Relaxed point defects in Ga6Te5Se (P-62m)

Each is one defect in a periodic cell, named by the atoms that it adds and removes. Nearby atoms may have rearranged, and its site needn't be the most stable one. Unless it was free, the lattice is the bulk crystal's, which may come from another functional.

One interstitial Se atom (Ga36Se7Te30, charge -1, atomic moments summing to 0.6 μB), loosely relaxed in r2SCAN+rVV10:
73
Lattice="10.4521 6.0345 0 0 12.0691 0 0 0 16.7424" pbc="T T T"
Ga 2.355 4.271 1.165
Ga 5.636 6.104 1.208
Ga 2.33 8.016 1.2
Ga 9.333 8.036 1.202
Ga 5.827 10.249 1.189
Ga 2.166 12.172 1.206
Ga 9.144 12.157 1.202
Ga 5.82 14.073 1.208
Ga 9.317 16.289 1.211
Se 6.932 12.157 2.345
Te 3.409 2.166 2.385
Te 0.007 4.115 2.399
Te 6.941 4.106 2.446
Se 3.446 6.139 2.373
Se 10.42 6.131 2.369
Te 6.93 8.127 2.402
Te 3.446 10.136 2.407
Te 10.402 14.171 2.446
Te 4.475 12.29 5.426
Te 8.331 9.969 5.569
Te 4.589 7.936 5.704
Te 1.155 10.05 5.944
Te 1.14 1.99 6.009
Te 4.636 4.089 5.957
Te 8.125 6.006 5.97
Te 1.138 6.053 5.972
Te 8.059 13.992 5.997
Ga 5.815 10.19 6.23
Ga 2.315 4.032 7.218
Ga 2.373 8.062 7.19
Ga 9.214 11.919 7.192
Ga 2.454 12.035 7.199
Ga 5.656 14.013 7.176
Ga 9.271 16.028 7.205
Ga 5.808 6.13 7.252
Ga 9.198 8.072 7.257
Se 5.762 10.953 8.424
Ga 6.492 8.969 9.423
Ga 2.332 3.993 9.641
Ga 2.39 8.016 9.618
Ga 9.198 11.878 9.629
Ga 5.625 13.886 9.647
Ga 9.287 16.016 9.608
Ga 5.791 6.023 9.69
Ga 9.286 8.049 9.714
Ga 2.56 11.989 9.669
Te 1.218 1.918 10.828
Te 1.129 6.021 10.838
Te 1.171 10.02 10.84
Te 8.058 13.986 10.762
Te 4.655 3.975 10.881
Te 8.155 5.954 10.913
Te 4.608 7.956 11.05
Te 8.225 9.986 11.205
Te 4.582 12.136 11.292
Te 3.432 2.13 14.304
Te 0.002 4.106 14.289
Te 6.954 4.092 14.29
Se 3.461 6.133 14.337
Te 6.936 8.112 14.321
Te 3.449 10.137 14.304
Te 10.409 14.169 14.277
Se 10.429 6.119 14.357
Se 6.946 12.16 14.37
Ga 2.364 4.243 15.509
Ga 5.645 6.092 15.513
Ga 2.344 8.016 15.506
Ga 9.339 8.03 15.509
Ga 5.836 10.247 15.501
Ga 9.153 12.149 15.509
Ga 2.177 12.17 15.513
Ga 5.82 14.065 15.513
Ga 9.329 16.282 15.519

Ga in place of one Te atom (Ga37Se6Te29, charge +1), relaxed in r2SCAN+rVV10:
72
Lattice="10.4521 6.0345 0 0 12.0691 0 0 0 16.7424" pbc="T T T"
Ga 2.406 4.136 1.245
Ga 5.69 6.054 1.23
Ga 9.36 7.956 1.224
Ga 5.884 10.186 1.222
Ga 2.207 12.086 1.228
Ga 9.17 12.092 1.236
Ga 5.876 13.984 1.229
Ga 9.356 16.228 1.226
Ga 2.395 7.966 1.253
Se 0.009 0.025 2.386
Te 0.017 4.045 2.434
Te 6.977 4.038 2.44
Se 3.495 6.055 2.396
Te 6.972 8.071 2.439
Se 6.971 12.088 2.399
Te 10.448 14.115 2.449
Te 3.517 10.096 2.459
Te 3.498 14.077 2.473
Te 1.111 2.048 5.797
Te 4.614 3.995 5.813
Te 8.152 6.019 5.792
Te 1.199 6.081 5.829
Te 4.68 8.061 5.821
Te 8.195 10.03 5.802
Te 1.231 10.101 5.812
Te 8.113 14.009 5.816
Ga 4.57 11.878 6.584
Ga 2.284 4.038 7.123
Ga 5.852 6.057 7.103
Ga 9.288 8.033 7.14
Ga 2.369 8.09 7.13
Ga 5.982 9.998 7.133
Ga 9.335 12.034 7.128
Ga 2.233 12.236 7.135
Ga 9.336 16.119 7.088
Ga 5.908 14.28 7.183
Ga 5.811 5.996 9.535
Ga 9.283 16.067 9.522
Ga 2.273 3.999 9.55
Ga 9.284 8.021 9.575
Ga 2.335 8.053 9.555
Ga 5.871 9.936 9.574
Ga 9.304 12.012 9.554
Ga 2.236 12.075 9.575
Ga 5.749 13.969 9.61
Te 4.623 3.974 10.782
Te 1.171 6.036 10.83
Te 8.124 5.99 10.829
Te 1.125 10.031 10.842
Te 4.609 11.956 10.812
Te 8.111 14.038 10.779
Te 1.134 2.016 10.892
Te 4.643 7.969 10.861
Te 8.162 10.029 10.897
Te 3.494 2.026 14.321
Te 0.028 4.04 14.336
Te 0.007 8.064 14.33
Te 6.978 8.057 14.321
Te 3.506 10.06 14.322
Te 6.986 16.1 14.31
Se 0.016 0.013 14.374
Se 3.493 6.051 14.399
Se 6.986 12.085 14.376
Ga 5.698 6.04 15.539
Ga 9.369 7.949 15.531
Ga 5.889 10.178 15.532
Ga 2.213 12.076 15.533
Ga 9.178 12.083 15.544
Ga 5.884 13.985 15.534
Ga 9.361 16.215 15.536
Ga 2.407 4.136 15.554
Ga 2.395 7.955 15.556

Ga in place of one Te atom (Ga37Se6Te29, charge -1), relaxed in r2SCAN+rVV10:
72
Lattice="10.4521 6.0345 0 0 12.0691 0 0 0 16.7424" pbc="T T T"
Ga 5.68 6.082 1.219
Ga 2.372 7.933 1.243
Ga 5.904 10.18 1.231
Ga 2.186 12.109 1.227
Ga 5.849 13.986 1.217
Ga 9.384 16.194 1.217
Ga 2.336 4.18 1.371
Ga 9.406 7.969 1.362
Ga 9.171 12.01 1.381
Ga 0.006 4.02 1.925
Te 3.493 2.033 2.444
Te 6.979 4.047 2.396
Se 3.53 6.085 2.422
Te 3.496 10.077 2.397
Se 0.014 12.025 2.415
Se 6.921 12.118 2.398
Te 6.952 8.06 2.464
Te 10.44 14.104 2.466
Te 1.145 2.014 5.832
Te 1.157 6.005 5.841
Te 8.145 10.049 5.837
Te 4.642 4.009 5.86
Te 8.138 6.019 5.861
Te 4.643 8.026 5.865
Te 1.162 10.044 5.86
Te 4.652 12.054 5.856
Te 8.129 14.059 5.862
Ga 2.318 4.008 7.142
Ga 5.813 6.019 7.141
Ga 2.317 8.026 7.133
Ga 9.29 8.041 7.142
Ga 5.814 10.045 7.131
Ga 2.323 12.069 7.124
Ga 9.296 12.054 7.145
Ga 5.808 14.07 7.143
Ga 9.291 16.075 7.141
Ga 2.31 4.009 9.573
Ga 5.805 6.028 9.568
Ga 2.31 8.03 9.56
Ga 9.286 8.042 9.572
Ga 5.802 10.046 9.558
Ga 2.319 12.072 9.555
Ga 9.291 12.062 9.575
Ga 5.798 14.075 9.57
Ga 9.283 16.08 9.567
Te 4.632 8.034 10.842
Te 1.159 10.053 10.837
Te 4.641 12.055 10.847
Te 1.153 1.995 10.861
Te 4.635 4.018 10.852
Te 1.161 6.021 10.863
Te 8.127 6.022 10.851
Te 8.117 10.052 10.854
Te 8.119 14.069 10.854
Te 3.479 2.029 14.313
Te 6.986 4.034 14.322
Te 0.007 8.042 14.32
Te 6.973 8.058 14.301
Te 3.501 10.064 14.344
Se 0.007 0.007 14.36
Te 0.015 4.013 14.418
Se 3.484 6.037 14.378
Se 6.982 12.08 14.384
Ga 5.68 6.06 15.523
Ga 2.387 7.931 15.543
Ga 5.9 10.169 15.537
Ga 2.191 12.092 15.529
Ga 5.866 13.975 15.526
Ga 9.383 16.202 15.526
Ga 9.332 7.895 15.639
Ga 9.162 12.095 15.649
Ga 2.43 4.131 15.651

Ga in place of one Te atom (Ga37Se6Te29, charge -3), loosely relaxed in r2SCAN+rVV10:
72
Lattice="10.4521 6.0345 0 0 12.0691 0 0 0 16.7424" pbc="T T T"
Ga 5.657 6.092 1.222
Ga 5.801 13.991 1.24
Ga 9.351 16.216 1.226
Ga 2.379 7.984 1.259
Ga 5.863 10.22 1.27
Ga 2.154 12.123 1.27
Ga 1.969 4.268 1.52
Ga 9.579 8.246 1.568
Ga 9.324 11.734 1.556
Te 3.426 2.088 2.414
Te 6.949 4.056 2.403
Se 3.507 6.127 2.405
Te 6.945 8.084 2.421
Te 3.474 10.114 2.44
Se 6.915 12.139 2.386
Te 10.435 14.115 2.416
Se 10.434 18.065 2.427
Ga 0.002 4.041 3.049
Te 1.147 5.921 5.575
Te 8.145 10.01 5.645
Te 1.18 1.903 5.757
Te 4.652 3.99 5.802
Te 8.126 5.987 5.816
Te 4.626 8.014 5.832
Te 1.183 9.989 5.831
Te 4.653 12.008 5.828
Te 8.134 14.046 5.807
Ga 2.276 3.981 6.985
Ga 9.296 8.043 7.008
Ga 9.337 11.981 6.965
Ga 5.797 6.019 7.091
Ga 2.28 7.899 7.084
Ga 5.871 9.988 7.087
Ga 2.327 11.997 7.126
Ga 5.802 14.031 7.072
Ga 9.316 16.056 7.088
Ga 2.284 4.023 9.429
Ga 9.278 8.047 9.449
Ga 9.325 12.028 9.414
Ga 5.781 6.034 9.521
Ga 2.329 8.06 9.527
Ga 5.784 10.019 9.525
Ga 5.793 14.054 9.495
Ga 9.31 16.066 9.517
Ga 2.336 12.028 9.551
Te 8.137 14.021 10.74
Te 1.146 2.009 10.751
Te 4.602 3.996 10.754
Te 1.15 6.005 10.782
Te 8.132 6.025 10.766
Te 8.145 10.055 10.766
Te 4.662 12.057 10.84
Te 4.643 8.011 10.877
Te 1.143 10.049 10.874
Te 6.959 4.046 14.31
Te 3.488 10.113 14.34
Te 3.432 2.081 14.394
Se 3.456 6.075 14.404
Se 10.418 6.103 14.429
Te 6.999 8.089 14.404
Te 10.448 10.073 14.377
Te 10.427 14.079 14.394
Se 6.999 12.097 14.466
Ga 5.658 6.071 15.53
Ga 9.346 16.234 15.542
Ga 2.385 7.985 15.56
Ga 5.865 10.205 15.582
Ga 2.164 12.109 15.571
Ga 5.844 13.994 15.557
Ga 2.322 4.205 15.771
Ga 9.388 8.011 15.803
Ga 9.198 12.035 15.802

Ga in place of one Te atom (Ga37Se6Te29, charge -2, atomic moments summing to 0.5 μB), relaxed in r2SCAN+rVV10:
72
Lattice="10.4521 6.0345 0 0 12.0691 0 0 0 16.7424" pbc="T T T"
Ga 5.671 6.104 1.248
Ga 9.352 16.221 1.245
Ga 2.367 7.977 1.283
Ga 5.869 10.218 1.288
Ga 2.167 12.127 1.285
Ga 5.819 14.008 1.25
Ga 2.162 4.242 1.492
Ga 9.49 8.12 1.494
Ga 9.218 11.9 1.497
Te 6.955 4.064 2.432
Se 3.527 6.134 2.441
Se 6.894 12.151 2.426
Se 10.444 18.066 2.443
Te 3.465 2.069 2.457
Te 6.944 8.084 2.464
Te 3.475 10.106 2.457
Ga 10.443 10.084 2.546
Te 10.426 14.132 2.461
Te 1.162 5.969 5.725
Te 8.142 10.018 5.73
Te 1.155 1.959 5.755
Te 4.65 3.978 5.798
Te 8.134 5.979 5.794
Te 4.637 8.002 5.816
Te 1.174 10.005 5.812
Te 4.651 12.012 5.804
Te 8.125 14.038 5.79
Ga 2.303 3.973 7.036
Ga 9.29 8.018 7.04
Ga 9.307 12.014 7.03
Ga 5.814 5.995 7.077
Ga 2.31 7.97 7.077
Ga 5.834 10.005 7.075
Ga 2.325 12.03 7.079
Ga 5.807 14.028 7.074
Ga 9.301 16.042 7.078
Ga 2.294 3.994 9.471
Ga 5.807 6.009 9.501
Ga 2.317 8.011 9.505
Ga 9.286 8.031 9.474
Ga 5.798 10.017 9.502
Ga 2.33 12.035 9.502
Ga 9.297 12.026 9.468
Ga 5.801 14.051 9.495
Ga 9.287 16.059 9.5
Te 1.152 1.974 10.778
Te 4.622 3.994 10.769
Te 1.153 5.998 10.791
Te 8.135 6.014 10.782
Te 4.638 8.004 10.806
Te 1.153 10.027 10.797
Te 8.124 10.029 10.784
Te 4.652 12.04 10.799
Te 8.129 14.034 10.774
Te 6.958 4.058 14.342
Te 3.446 2.07 14.391
Se 3.458 6.068 14.432
Se 10.434 6.09 14.433
Te 6.969 8.096 14.386
Te 3.479 10.097 14.377
Se 6.978 12.099 14.449
Te 10.432 14.095 14.385
Te 10.449 10.083 14.452
Ga 5.66 6.083 15.563
Ga 2.372 7.969 15.587
Ga 5.865 10.21 15.599
Ga 2.172 12.111 15.589
Ga 5.852 13.999 15.568
Ga 9.352 16.24 15.563
Ga 2.371 4.18 15.765
Ga 9.344 7.971 15.761
Ga 9.16 12.089 15.763

Ga in place of one Se atom (Ga37Se5Te30, charge +1), loosely relaxed in r2SCAN+rVV10:
72
Lattice="10.4521 6.0345 0 0 12.0691 0 0 0 16.7424" pbc="T T T"
Ga 9.174 15.926 1.045
Ga 2.39 4.179 1.235
Ga 5.664 6.112 1.228
Ga 2.431 7.98 1.231
Ga 5.889 10.245 1.225
Ga 9.145 12.153 1.21
Ga 5.913 14.014 1.215
Ga 9.241 7.999 1.49
Ga 2.247 12.003 1.465
Se 3.484 6.065 2.409
Se 6.99 12.148 2.417
Te 3.569 2.099 2.461
Te 7.007 4.12 2.472
Te 0.004 4.179 2.465
Te 0.026 8.141 2.466
Te 6.854 8.145 2.515
Te 3.594 10.031 2.512
Ga 0.309 0.571 2.844
Te 1.105 1.864 5.715
Te 4.64 3.945 5.836
Te 1.155 5.975 5.831
Te 1.14 9.984 5.85
Te 8.116 9.989 5.847
Te 4.648 11.999 5.849
Te 8.12 14 5.848
Te 8.119 5.951 5.859
Te 4.637 7.956 5.876
Ga 2.3 3.935 7.048
Ga 2.321 7.961 7.146
Ga 9.278 7.971 7.116
Ga 5.797 9.98 7.144
Ga 2.312 11.998 7.103
Ga 9.293 11.995 7.132
Ga 5.803 14.011 7.14
Ga 9.274 16.002 7.148
Ga 5.787 5.945 7.151
Ga 2.28 3.914 9.495
Ga 9.29 7.984 9.549
Ga 2.305 12.025 9.536
Ga 5.803 5.97 9.569
Ga 2.317 7.997 9.567
Ga 5.799 9.988 9.564
Ga 9.278 12.005 9.551
Ga 5.795 14.016 9.559
Ga 9.278 16.024 9.569
Te 1.146 1.946 10.838
Te 4.6 3.958 10.796
Te 1.165 5.948 10.79
Te 8.126 5.976 10.835
Te 4.639 7.98 10.849
Te 1.154 10.009 10.828
Te 8.125 9.993 10.832
Te 4.625 12.004 10.822
Te 8.118 14.011 10.837
Te 6.953 4.074 14.269
Te 0.036 8.073 14.272
Te 3.462 2.011 14.407
Se 3.488 6.068 14.377
Te 6.988 8.09 14.381
Te 3.49 10.111 14.362
Te 10.441 10.057 14.404
Se 6.982 12.12 14.366
Se 0.034 0.098 14.509
Ga 9.365 16.246 15.394
Ga 5.68 6.077 15.54
Ga 2.412 7.973 15.542
Ga 5.88 10.227 15.547
Ga 9.176 12.13 15.522
Ga 5.895 14.019 15.524
Ga 2.393 4.172 15.561
Ga 9.33 7.981 15.745
Ga 2.22 12.076 15.729

Ga in place of one Se atom (Ga37Se5Te30, charge +3), loosely relaxed in r2SCAN+rVV10:
72
Lattice="10.4521 6.0345 0 0 12.0691 0 0 0 16.7424" pbc="T T T"
Ga 2.386 12.088 1.142
Ga 2.346 4.173 1.249
Ga 9.218 8.044 1.151
Ga 5.619 6.079 1.274
Ga 2.353 7.969 1.268
Ga 5.86 10.208 1.285
Ga 9.123 12.112 1.287
Ga 5.861 14.014 1.287
Ga 9.372 16.4 1.309
Se 3.43 6.067 2.443
Se 6.941 12.115 2.445
Te 3.418 2.054 2.502
Te 6.964 4.102 2.492
Te 6.941 8.061 2.507
Te 10.428 10.036 2.475
Te 3.452 10.09 2.505
Te 10.418 14.181 2.475
Ga 10.441 17.917 3.828
Te 1.165 1.907 5.831
Te 4.667 3.948 5.783
Te 1.177 5.968 5.785
Te 4.679 8.004 5.767
Te 8.15 10.008 5.8
Te 4.688 12.022 5.805
Te 8.156 14.014 5.8
Te 8.198 5.98 5.863
Te 1.168 10.034 5.87
Ga 2.375 3.999 7.072
Ga 5.759 5.977 7.061
Ga 2.39 7.917 7.068
Ga 9.307 8.044 7.135
Ga 5.838 10.01 7.092
Ga 2.409 12.025 7.135
Ga 9.313 12.012 7.1
Ga 5.847 14.026 7.102
Ga 9.286 15.985 7.147
Ga 2.332 3.951 9.517
Ga 5.846 5.992 9.501
Ga 2.326 8.015 9.516
Ga 5.826 10.013 9.523
Ga 9.299 12.025 9.531
Ga 5.832 14.022 9.534
Ga 9.294 8.016 9.562
Ga 2.363 12.026 9.566
Ga 9.298 16.027 9.576
Te 1.176 1.962 10.807
Te 4.67 3.985 10.764
Te 1.188 5.98 10.77
Te 8.14 5.986 10.807
Te 4.657 7.989 10.766
Te 1.187 10.008 10.805
Te 8.136 10.025 10.823
Te 4.684 12.014 10.828
Te 8.14 14.018 10.837
Te 3.464 2.053 14.348
Se 10.424 6.046 14.315
Te 6.915 8.084 14.347
Te 3.488 10.069 14.337
Te 10.435 10.105 14.34
Te 6.959 4.059 14.389
Se 3.456 6.064 14.394
Te 10.419 14.13 14.386
Se 6.948 12.108 14.467
Ga 9.344 7.943 15.431
Ga 2.148 12.089 15.429
Ga 2.364 4.172 15.562
Ga 5.636 6.069 15.576
Ga 2.373 7.959 15.571
Ga 5.846 10.195 15.585
Ga 9.158 12.106 15.584
Ga 5.842 14.017 15.583
Ga 9.347 16.259 15.568

Ga in place of one Se atom (Ga37Se5Te30, charge -1), relaxed in r2SCAN+rVV10:
72
Lattice="10.4521 6.0345 0 0 12.0691 0 0 0 16.7424" pbc="T T T"
Ga 2.375 4.122 1.232
Ga 5.713 6.05 1.223
Ga 2.367 7.981 1.223
Ga 5.866 10.188 1.187
Ga 9.185 12.086 1.189
Ga 5.852 14.013 1.187
Ga 9.325 7.995 1.429
Ga 2.26 12.081 1.377
Ga 9.317 16.156 1.355
Ga 0.004 12.062 2.063
Se 3.487 6.058 2.332
Se 6.97 12.106 2.326
Te 3.538 2.057 2.47
Te 6.913 4.009 2.463
Te 0.001 4.113 2.466
Te 6.896 8.116 2.453
Te 3.556 10.045 2.45
Te 10.446 14.033 2.462
Te 1.16 1.992 5.841
Te 8.14 6.023 5.839
Te 1.156 10.057 5.828
Te 4.641 4.015 5.862
Te 1.179 6.019 5.867
Te 4.643 8.022 5.865
Te 8.128 10.049 5.853
Te 4.656 12.056 5.857
Te 8.131 14.062 5.86
Ga 2.324 4.003 7.144
Ga 5.814 6.021 7.141
Ga 2.322 8.046 7.137
Ga 9.293 8.038 7.131
Ga 5.807 10.041 7.137
Ga 2.326 12.059 7.129
Ga 9.301 12.056 7.138
Ga 5.808 14.075 7.14
Ga 9.293 16.082 7.131
Ga 2.312 4.002 9.57
Ga 5.811 6.029 9.567
Ga 2.313 8.048 9.565
Ga 9.285 8.044 9.56
Ga 5.801 10.046 9.564
Ga 2.32 12.068 9.558
Ga 9.29 12.063 9.564
Ga 5.798 14.077 9.567
Ga 9.286 16.083 9.56
Te 4.637 4.019 10.849
Te 1.162 6.023 10.846
Te 8.135 6.026 10.848
Te 4.636 8.033 10.847
Te 1.154 10.061 10.848
Te 8.122 10.054 10.848
Te 4.642 12.057 10.847
Te 8.122 14.069 10.845
Te 1.148 1.993 10.855
Te 3.465 2.015 14.306
Te 0.009 3.998 14.321
Te 6.986 4.035 14.282
Te 0.001 8.059 14.287
Te 6.988 8.053 14.324
Te 3.491 10.066 14.299
Se 3.489 6.045 14.401
Se 6.976 12.083 14.351
Se 0.002 12.069 14.535
Ga 2.382 4.124 15.539
Ga 5.709 6.035 15.526
Ga 2.374 7.965 15.525
Ga 5.87 10.17 15.505
Ga 9.186 12.071 15.499
Ga 5.863 13.997 15.493
Ga 9.326 16.144 15.646
Ga 9.339 7.966 15.694
Ga 2.254 12.064 15.657

Ga in place of one Se atom (Ga37Se5Te30, charge -3), relaxed in r2SCAN+rVV10:
72
Lattice="10.4521 6.0345 0 0 12.0691 0 0 0 16.7424" pbc="T T T"
Ga 2.383 4.168 1.242
Ga 5.692 6.068 1.248
Ga 2.374 7.997 1.245
Ga 5.851 10.178 1.188
Ga 9.178 12.087 1.187
Ga 5.854 14.006 1.183
Ga 9.542 7.682 1.503
Ga 1.848 12.134 1.524
Ga 9.505 16.489 1.521
Se 6.965 12.096 2.328
Te 3.517 2.073 2.407
Te 6.933 4.017 2.401
Te 0.002 4.09 2.407
Se 3.483 6.086 2.369
Te 6.946 8.111 2.389
Te 3.52 10.098 2.404
Te 10.434 14.06 2.413
Ga 10.423 6.065 3.147
Te 1.15 1.921 5.69
Te 8.146 5.977 5.698
Te 1.2 9.948 5.81
Te 8.128 10.027 5.826
Te 4.674 12.014 5.835
Te 8.125 14.011 5.841
Te 4.629 3.999 5.871
Te 1.204 5.97 5.876
Te 4.641 7.964 5.867
Ga 9.306 7.965 7.019
Ga 2.308 12.021 7.033
Ga 9.299 16.064 7.036
Ga 2.3 3.902 7.141
Ga 5.873 5.966 7.144
Ga 5.804 9.98 7.116
Ga 9.328 12.021 7.121
Ga 5.799 14.058 7.12
Ga 2.332 7.975 7.188
Ga 9.292 7.992 9.464
Ga 5.792 10.012 9.539
Ga 2.298 12.05 9.47
Ga 9.313 12.037 9.544
Ga 5.78 14.07 9.544
Ga 9.267 16.077 9.474
Ga 2.323 4.015 9.573
Ga 5.77 5.99 9.57
Ga 2.333 7.996 9.606
Te 1.14 1.965 10.8
Te 8.134 6.007 10.807
Te 8.137 10.004 10.783
Te 1.131 10.05 10.786
Te 4.617 12.037 10.791
Te 8.124 14.057 10.794
Te 4.634 3.971 10.908
Te 1.146 6.002 10.91
Te 4.656 8.022 10.889
Te 3.46 2.031 14.335
Te 0.01 4.02 14.342
Se 6.973 12.09 14.323
Te 10.441 14.137 14.349
Te 7.014 4.053 14.365
Se 3.494 6.072 14.38
Te 7.005 8.061 14.374
Te 3.454 10.11 14.352
Se 0 0.017 14.475
Ga 2.394 4.164 15.548
Ga 5.861 10.187 15.512
Ga 9.174 12.087 15.506
Ga 5.868 13.993 15.501
Ga 5.689 6.056 15.558
Ga 2.385 7.97 15.55
Ga 9.391 7.94 15.768
Ga 2.164 12.114 15.773
Ga 9.386 16.248 15.778

Ga in place of one Se atom (Ga37Se5Te30, charge +2, atomic moments summing to 0.6 μB), relaxed in r2SCAN+rVV10:
72
Lattice="10.4521 6.0345 0 0 12.0691 0 0 0 16.7424" pbc="T T T"
Ga 9.25 7.984 1.141
Ga 2.285 12.069 1.127
Ga 2.349 4.168 1.246
Ga 5.632 6.07 1.275
Ga 2.356 7.965 1.273
Ga 5.86 10.213 1.278
Ga 9.124 12.121 1.278
Ga 5.868 14.01 1.275
Ga 9.457 16.504 1.276
Se 3.439 6.059 2.444
Te 3.406 2.03 2.471
Te 7.007 4.098 2.46
Te 6.953 8.065 2.49
Te 10.424 10.024 2.457
Te 3.445 10.102 2.485
Se 6.943 12.114 2.451
Te 10.413 14.201 2.454
Ga 10.437 17.939 3.828
Te 1.174 1.942 5.841
Te 4.665 3.953 5.791
Te 1.178 5.966 5.793
Te 4.673 7.997 5.785
Te 8.144 10.018 5.822
Te 4.685 12.022 5.815
Te 8.145 14.012 5.813
Te 8.168 5.985 5.87
Te 1.18 10.014 5.889
Ga 2.375 4.006 7.1
Ga 5.758 5.97 7.09
Ga 2.381 7.918 7.095
Ga 9.306 8.038 7.133
Ga 5.825 10.006 7.105
Ga 2.394 12.037 7.133
Ga 9.319 12.019 7.112
Ga 5.835 14.032 7.114
Ga 9.283 15.995 7.141
Ga 2.335 3.968 9.536
Ga 5.829 5.993 9.527
Ga 2.336 8.004 9.535
Ga 5.824 10.014 9.533
Ga 9.3 12.028 9.541
Ga 5.83 14.031 9.542
Ga 9.301 8.011 9.557
Ga 2.355 12.027 9.558
Ga 9.297 16.032 9.565
Te 1.178 1.965 10.815
Te 4.665 3.982 10.797
Te 1.18 5.987 10.802
Te 8.139 5.987 10.811
Te 4.66 7.997 10.798
Te 1.182 10.006 10.809
Te 8.138 10.018 10.826
Te 4.674 12.019 10.829
Te 8.142 14.027 10.841
Te 3.471 2.056 14.333
Se 10.424 6.04 14.284
Te 6.914 8.076 14.338
Te 3.492 10.056 14.327
Te 10.439 10.1 14.333
Te 6.951 4.054 14.357
Se 3.46 6.065 14.399
Se 6.949 12.102 14.442
Te 10.428 14.109 14.356
Ga 9.347 7.928 15.424
Ga 2.149 12.086 15.416
Ga 2.367 4.167 15.559
Ga 5.643 6.057 15.577
Ga 2.366 7.956 15.575
Ga 5.85 10.193 15.58
Ga 9.154 12.102 15.577
Ga 5.849 14.013 15.574
Ga 9.342 16.241 15.556

Ga in place of one Se atom (Ga37Se5Te30, charge -2, atomic moments summing to 0.5 μB), relaxed in r2SCAN+rVV10:
72
Lattice="10.4521 6.0345 0 0 12.0691 0 0 0 16.7424" pbc="T T T"
Ga 5.847 10.193 1.224
Ga 9.165 12.102 1.219
Ga 5.851 14.012 1.217
Ga 2.375 4.158 1.274
Ga 5.69 6.073 1.276
Ga 2.369 7.989 1.279
Ga 9.432 7.852 1.536
Ga 2.03 12.11 1.521
Ga 9.41 16.344 1.522
Se 3.48 6.075 2.399
Se 6.959 12.104 2.366
Te 3.53 2.077 2.462
Te 6.903 4.016 2.464
Te 6.91 8.128 2.455
Te 3.534 10.071 2.466
Te 10.448 10.161 2.466
Te 10.436 14.044 2.472
Ga 10.428 6.058 2.79
Te 1.16 1.944 5.732
Te 8.144 5.982 5.731
Te 4.643 3.987 5.837
Te 1.191 5.974 5.843
Te 4.643 7.973 5.827
Te 1.18 9.996 5.78
Te 8.131 10.018 5.795
Te 4.669 12.019 5.794
Te 8.134 14.026 5.802
Ga 9.302 7.984 7.032
Ga 2.328 12.027 7.041
Ga 9.301 16.058 7.045
Ga 2.319 3.937 7.104
Ga 5.847 5.981 7.102
Ga 2.329 7.996 7.119
Ga 5.807 9.995 7.078
Ga 9.306 12.024 7.088
Ga 5.815 14.039 7.089
Ga 2.322 3.985 9.532
Ga 5.812 5.991 9.53
Ga 2.33 8.005 9.541
Ga 9.293 8.003 9.471
Ga 5.8 10.009 9.501
Ga 2.32 12.041 9.478
Ga 9.303 12.032 9.514
Ga 5.802 14.052 9.516
Ga 9.287 16.063 9.48
Te 1.151 1.962 10.791
Te 4.643 3.979 10.829
Te 1.16 5.995 10.832
Te 8.146 5.999 10.797
Te 4.653 8.007 10.824
Te 1.153 10.03 10.783
Te 8.128 10.013 10.778
Te 4.642 12.028 10.785
Te 8.133 14.044 10.787
Te 3.454 2.023 14.362
Te 0.006 4.008 14.383
Te 7.001 4.05 14.377
Se 3.486 6.067 14.418
Te 7.006 8.06 14.402
Te 3.462 10.103 14.391
Se 6.968 12.093 14.362
Te 10.436 14.135 14.374
Se 10.444 6.047 14.563
Ga 5.867 10.189 15.548
Ga 9.168 12.087 15.537
Ga 5.861 13.996 15.531
Ga 2.391 4.153 15.581
Ga 5.688 6.053 15.582
Ga 2.375 7.968 15.583
Ga 9.374 7.95 15.797
Ga 2.191 12.105 15.783
Ga 9.348 16.213 15.793

Te in place of one Ga atom (Ga35Se6Te31, charge +1), relaxed in r2SCAN+rVV10:
72
Lattice="10.4521 6.0345 0 0 12.0691 0 0 0 16.7424" pbc="T T T"
Ga 2.411 4.136 1.228
Ga 5.686 6.049 1.224
Ga 9.356 7.948 1.239
Ga 2.412 7.961 1.238
Ga 5.879 10.177 1.239
Ga 2.214 12.083 1.24
Ga 5.876 13.987 1.241
Ga 9.359 16.219 1.243
Ga 9.191 12.072 1.293
Se 0.011 0.018 2.394
Te 6.978 4.044 2.444
Se 3.494 6.048 2.389
Te 6.967 8.058 2.448
Se 6.976 12.086 2.396
Te 3.487 2.029 2.463
Te 0.044 4.005 2.477
Te 0.027 8.086 2.481
Te 3.504 10.077 2.459
Te 8.034 10.124 5.726
Te 4.629 4.016 5.834
Te 1.146 5.983 5.837
Te 8.111 6.031 5.811
Te 4.628 8.026 5.811
Te 8 13.998 5.76
Te 1.154 2.007 5.911
Te 1.063 9.962 5.869
Te 4.444 12.067 5.887
Ga 9.135 8.169 7.031
Ga 5.709 10.137 7.029
Ga 5.789 6.03 7.107
Ga 2.354 7.969 7.136
Ga 9.238 12.062 7.073
Ga 5.69 13.978 7.07
Ga 9.101 15.974 7.063
Ga 2.369 4.045 7.186
Te 1.157 12.022 7.805
Ga 5.788 6.019 9.536
Ga 9.221 8.066 9.469
Ga 5.834 9.99 9.458
Ga 9.28 12.074 9.504
Ga 5.832 14.117 9.495
Ga 9.246 16.083 9.496
Ga 2.358 4.05 9.609
Ga 2.355 8.016 9.564
Ga 2.442 12.075 10.14
Te 1.138 6.042 10.836
Te 8.137 6.035 10.78
Te 4.659 8.034 10.839
Te 8.126 10.073 10.817
Te 8.13 14.071 10.822
Te 1.071 2.094 10.896
Te 4.666 4.009 10.874
Te 1.105 9.964 10.907
Te 4.853 12.037 10.912
Te 0.02 4.031 14.332
Te 0.008 8.055 14.344
Te 6.978 8.06 14.323
Te 3.507 10.064 14.321
Te 3.494 14.084 14.321
Te 6.996 16.096 14.325
Se 0.014 0.009 14.395
Se 3.495 6.046 14.379
Se 7.008 12.078 14.427
Ga 2.404 4.136 15.538
Ga 5.695 6.039 15.532
Ga 2.4 7.947 15.545
Ga 9.362 7.948 15.545
Ga 2.215 12.071 15.548
Ga 5.881 13.985 15.549
Ga 5.883 10.169 15.553
Ga 9.208 12.075 15.584
Ga 9.367 16.205 15.556
